Relaxed crystal structures

Fe4Ni4N (I4/mmm), relaxed in r2SCAN:
{"group": "I4/mmm", "cell": {"a": 5.14, "c": 7.281}, "sites": [["Ni", "4d", 0, 0.5, 0.25], ["Ni", "4e", 0, 0, 0.258], ["Fe", "8h", 0.2608, 0.2608, 0], ["N", "2a", 0, 0, 0]]}

Fe5CoPd2N2 (I4/mmm), relaxed in r2SCAN:
{"group": "I4/mmm", "cell": {"a": 5.46, "c": 7.585}, "sites": [["Pd", "4c", 0, 0.5, 0], ["Fe", "8f", 0.25, 0.25, 0.25], ["Co", "2a", 0, 0, 0], ["Fe", "2b", 0, 0, 0.5], ["N", "4e", 0, 0, 0.2483]]}

FeCo5Pd2N2 (I4/mmm), relaxed in r2SCAN:
{"group": "I4/mmm", "cell": {"a": 5.334, "c": 7.703}, "sites": [["Pd", "4c", 0, 0.5, 0], ["Co", "8f", 0.25, 0.25, 0.25], ["Fe", "2a", 0, 0, 0], ["Co", "2b", 0, 0, 0.5], ["N", "4e", 0, 0, 0.2558]]}

FeCo5In2N2 (I4/mmm), relaxed in r2SCAN:
{"group": "I4/mmm", "cell": {"a": 5.449, "c": 7.629}, "sites": [["In", "4c", 0, 0.5, 0], ["Co", "8f", 0.25, 0.25, 0.25], ["Fe", "2a", 0, 0, 0], ["Co", "2b", 0, 0, 0.5], ["N", "4e", 0, 0, 0.2541]]}

Co12Pd4N3 (I4/mmm), relaxed in r2SCAN:
{"group": "I4/mmm", "cell": {"a": 5.3, "c": 14.96}, "sites": [["Pd", "8g", 0, 0.5, 0.123], ["Co", "8f", 0.25, 0.25, 0.25], ["Co", "8h", 0.2348, 0.2348, 0], ["Co", "4e", 0, 0, 0.1156], ["Co", "4e", 0, 0, 0.3749], ["N", "4e", 0, 0, 0.2479], ["N", "2b", 0, 0, 0.5]]}

Co12Pt4N3 (I4/mmm), relaxed in r2SCAN:
{"group": "I4/mmm", "cell": {"a": 5.303, "c": 14.954}, "sites": [["Pt", "8g", 0, 0.5, 0.1229], ["Co", "8f", 0.25, 0.25, 0.25], ["Co", "8h", 0.2325, 0.2325, 0], ["Co", "4e", 0, 0, 0.1143], ["Co", "4e", 0, 0, 0.3757], ["N", "4e", 0, 0, 0.2507], ["N", "2b", 0, 0, 0.5]]}

Fe6Pd2N (Fm-3m), relaxed in r2SCAN:
{"group": "Fm-3m", "cell": {"a": 7.57}, "sites": [["N", "4a", 0, 0, 0], ["Pd", "8c", 0.25, 0.25, 0.25], ["Fe", "24e", 0.2606, 0, 0]]}

Co10Ni2Pd4N3 (I4/mmm), relaxed in r2SCAN:
{"group": "I4/mmm", "cell": {"a": 5.277, "c": 15.085}, "sites": [["Pd", "8g", 0, 0.5, 0.1226], ["Co", "8f", 0.25, 0.25, 0.25], ["Co", "8h", 0.2347, 0.2347, 0], ["Ni", "4e", 0, 0, 0.119], ["Co", "4e", 0, 0, 0.3767], ["N", "4e", 0, 0, 0.2497], ["N", "2b", 0, 0, 0.5]]}

Co12Pd4N3 (P4/mmm), relaxed in r2SCAN:
{"group": "P4/mmm", "cell": {"a": 3.779, "c": 14.761}, "sites": [["Co", "2f", 0, 0.5, 0], ["Co", "2g", 0, 0, 0.1074], ["Pd", "2h", 0.5, 0.5, 0.1179], ["N", "2g", 0, 0, 0.2429], ["Co", "4i", 0, 0.5, 0.2427], ["Co", "2g", 0, 0, 0.371], ["Pd", "2h", 0.5, 0.5, 0.3716], ["N", "1b", 0, 0, 0.5], ["Co", "2e", 0, 0.5, 0.5]]}

Co12Pd4N3 (I4/mmm), relaxed in r2SCAN:
{"group": "I4/mmm", "cell": {"a": 3.776, "c": 29.556}, "sites": [["N", "2a", 0, 0, 0], ["Co", "4c", 0, 0.5, 0], ["Co", "4e", 0, 0, 0.0645], ["Pd", "4e", 0, 0, 0.436], ["N", "4e", 0, 0, 0.1285], ["Co", "8g", 0, 0.5, 0.1285], ["Co", "4e", 0, 0, 0.1964], ["Pd", "4e", 0, 0, 0.3089], ["Co", "4d", 0, 0.5, 0.25]]}
